Relaxed crystal structures

CaZnGaAs2 (R-3m), relaxed in r2SCAN:
{"group": "R-3m", "cell": {"a": 4.069, "c": 45.868}, "sites": [["Ca", "6c", 0, 0, 0.4231], ["Zn", "6c", 0, 0, 0.1864], ["Ga", "6c", 0, 0, 0.0265], ["As", "6c", 0, 0, 0.2851], ["As", "6c", 0, 0, 0.1296]]}

NaZnGa3As2Se2 (P3m1), relaxed in r2SCAN:
{"group": "P3m1", "cell": {"a": 3.972, "c": 15.181}, "sites": [["Na", "1a", 0, 0, 0], ["Se", "1b", "1/3", "2/3", 0.1192], ["Zn", "1c", "2/3", "1/3", 0.1862], ["As", "1c", "2/3", "1/3", 0.3453], ["Ga", "1a", 0, 0, 0.3981], ["As", "1a", 0, 0, 0.5621], ["Ga", "1b", "1/3", "2/3", 0.6156], ["Ga", "1b", "1/3", "2/3", 0.7781], ["Se", "1c", "2/3", "1/3", 0.8574]]}

KZnGaSi3As2Se (P3m1), relaxed in r2SCAN:
{"group": "P3m1", "cell": {"a": 3.91, "c": 15.727}, "sites": [["K", "1a", 0, 0, 0], ["Se", "1b", "1/3", "2/3", 0.1399], ["Zn", "1c", "2/3", "1/3", 0.2055], ["As", "1c", "2/3", "1/3", 0.3587], ["Ga", "1a", 0, 0, 0.4131], ["Si", "1a", 0, 0, 0.5691], ["Si", "1b", "1/3", "2/3", 0.6158], ["Si", "1b", "1/3", "2/3", 0.7639], ["As", "1c", "2/3", "1/3", 0.8286]]}

LiZnGaSi3AsSe (R-3m), relaxed in r2SCAN:
{"group": "R-3m", "cell": {"a": 3.939, "c": 73.477}, "sites": [["Li", "6c", 0, 0, 0.3448], ["Se", "6c", 0, 0, 0.3087], ["Zn", "6c", 0, 0, 0.0424], ["As", "6c", 0, 0, 0.0742], ["Ga", "6c", 0, 0, 0.4197], ["Si", "6c", 0, 0, 0.4526], ["Si", "6c", 0, 0, 0.2039], ["Si", "6c", 0, 0, 0.1718]]}

CaZnGaSi5As2 (P-3m1), relaxed in r2SCAN:
{"group": "P-3m1", "cell": {"a": 3.944, "c": 31.113}, "sites": [["Ca", "2c", 0, 0, 0.1154], ["Zn", "2d", "1/3", "2/3", 0.9715], ["As", "2d", "1/3", "2/3", 0.0556], ["As", "2d", "1/3", "2/3", 0.8225], ["Ga", "2d", "1/3", "2/3", 0.2109], ["Si", "2d", "1/3", "2/3", 0.288], ["Si", "2c", 0, 0, 0.3119], ["Si", "2c", 0, 0, 0.3879], ["Si", "2d", "1/3", "2/3", 0.588], ["Si", "2d", "1/3", "2/3", 0.5121]]}

SrZnGaSi5As2 (P-3m1), relaxed in r2SCAN:
{"group": "P-3m1", "cell": {"a": 3.974, "c": 31.672}, "sites": [["Sr", "2c", 0, 0, 0.1184], ["Zn", "2d", "1/3", "2/3", 0.9713], ["As", "2d", "1/3", "2/3", 0.054], ["As", "2d", "1/3", "2/3", 0.8152], ["Ga", "2d", "1/3", "2/3", 0.2167], ["Si", "2d", "1/3", "2/3", 0.2925], ["Si", "2c", 0, 0, 0.3157], ["Si", "2c", 0, 0, 0.3903], ["Si", "2d", "1/3", "2/3", 0.5863], ["Si", "2d", "1/3", "2/3", 0.5117]]}

CaZnGaSi5As2 (P-3m1), relaxed in r2SCAN:
{"group": "P-3m1", "cell": {"a": 3.944, "c": 62.228}, "sites": [["Ga", "2c", 0, 0, 0.0196], ["As", "2d", "1/3", "2/3", 0.0362], ["Ca", "2d", "1/3", "2/3", 0.9327], ["As", "2c", 0, 0, 0.0972], ["Zn", "2d", "1/3", "2/3", 0.1107], ["Zn", "2c", 0, 0, 0.1392], ["As", "2d", "1/3", "2/3", 0.1528], ["Ca", "2d", "1/3", "2/3", 0.8174], ["As", "2c", 0, 0, 0.2137], ["Ga", "2d", "1/3", "2/3", 0.2304], ["Si", "2d", "1/3", "2/3", 0.269], ["Si", "2d", "1/3", "2/3", 0.7191], ["Si", "2d", "1/3", "2/3", 0.6811], ["Si", "2c", 0, 0, 0.331], ["Si", "2c", 0, 0, 0.3689], ["Si", "2d", "1/3", "2/3", 0.381], ["Si", "2d", "1/3", "2/3", 0.4189], ["Si", "2d", "1/3", "2/3", 0.569], ["Si", "2d", "1/3", "2/3", 0.5311], ["Si", "2c", 0, 0, 0.481]]}

EuZnGaSi5As2 (P-3m1), relaxed in r2SCAN:
{"group": "P-3m1", "cell": {"a": 3.964, "c": 31.372}, "sites": [["Eu", "2c", 0, 0, 0.1174], ["Zn", "2d", "1/3", "2/3", 0.9713], ["As", "2d", "1/3", "2/3", 0.0547], ["As", "2d", "1/3", "2/3", 0.8184], ["Ga", "2d", "1/3", "2/3", 0.2138], ["Si", "2d", "1/3", "2/3", 0.2904], ["Si", "2c", 0, 0, 0.3138], ["Si", "2c", 0, 0, 0.3891], ["Si", "2d", "1/3", "2/3", 0.5871], ["Si", "2d", "1/3", "2/3", 0.5119]]}

SrZnGaSi5As2 (P-3m1), relaxed in r2SCAN:
{"group": "P-3m1", "cell": {"a": 3.975, "c": 63.348}, "sites": [["Ga", "2c", 0, 0, 0.0192], ["As", "2d", "1/3", "2/3", 0.0351], ["Sr", "2d", "1/3", "2/3", 0.9317], ["As", "2c", 0, 0, 0.1005], ["Zn", "2d", "1/3", "2/3", 0.1132], ["Zn", "2c", 0, 0, 0.1418], ["As", "2d", "1/3", "2/3", 0.1545], ["Sr", "2d", "1/3", "2/3", 0.8133], ["As", "2c", 0, 0, 0.2199], ["Ga", "2d", "1/3", "2/3", 0.2359], ["Si", "2d", "1/3", "2/3", 0.2738], ["Si", "2d", "1/3", "2/3", 0.7147], ["Si", "2d", "1/3", "2/3", 0.6774], ["Si", "2c", 0, 0, 0.3344], ["Si", "2c", 0, 0, 0.3716], ["Si", "2d", "1/3", "2/3", 0.3834], ["Si", "2d", "1/3", "2/3", 0.4206], ["Si", "2d", "1/3", "2/3", 0.5676], ["Si", "2d", "1/3", "2/3", 0.5304], ["Si", "2c", 0, 0, 0.4814]]}

SrZnGaSi5As2 (P3m1), relaxed in r2SCAN:
{"group": "P3m1", "cell": {"a": 3.996, "c": 31.595}, "sites": [["Sr", "1a", 0, 0, 0.123], ["Sr", "1a", 0, 0, 0.87], ["Ga", "1c", "2/3", "1/3", 0.0185], ["Zn", "1b", "1/3", "2/3", 0.9586], ["As", "1b", "1/3", "2/3", 0.0448], ["As", "1c", "2/3", "1/3", 0.9362], ["As", "1c", "2/3", "1/3", 0.1804], ["As", "1b", "1/3", "2/3", 0.8051], ["Zn", "1b", "1/3", "2/3", 0.2071], ["Ga", "1c", "2/3", "1/3", 0.7729], ["Si", "1b", "1/3", "2/3", 0.2833], ["Si", "1a", 0, 0, 0.3049], ["Si", "1a", 0, 0, 0.3801], ["Si", "1c", "2/3", "1/3", 0.403], ["Si", "1c", "2/3", "1/3", 0.4779], ["Si", "1b", "1/3", "2/3", 0.5011], ["Si", "1b", "1/3", "2/3", 0.5759], ["Si", "1a", 0, 0, 0.5992], ["Si", "1a", 0, 0, 0.674], ["Si", "1c", "2/3", "1/3", 0.697]]}
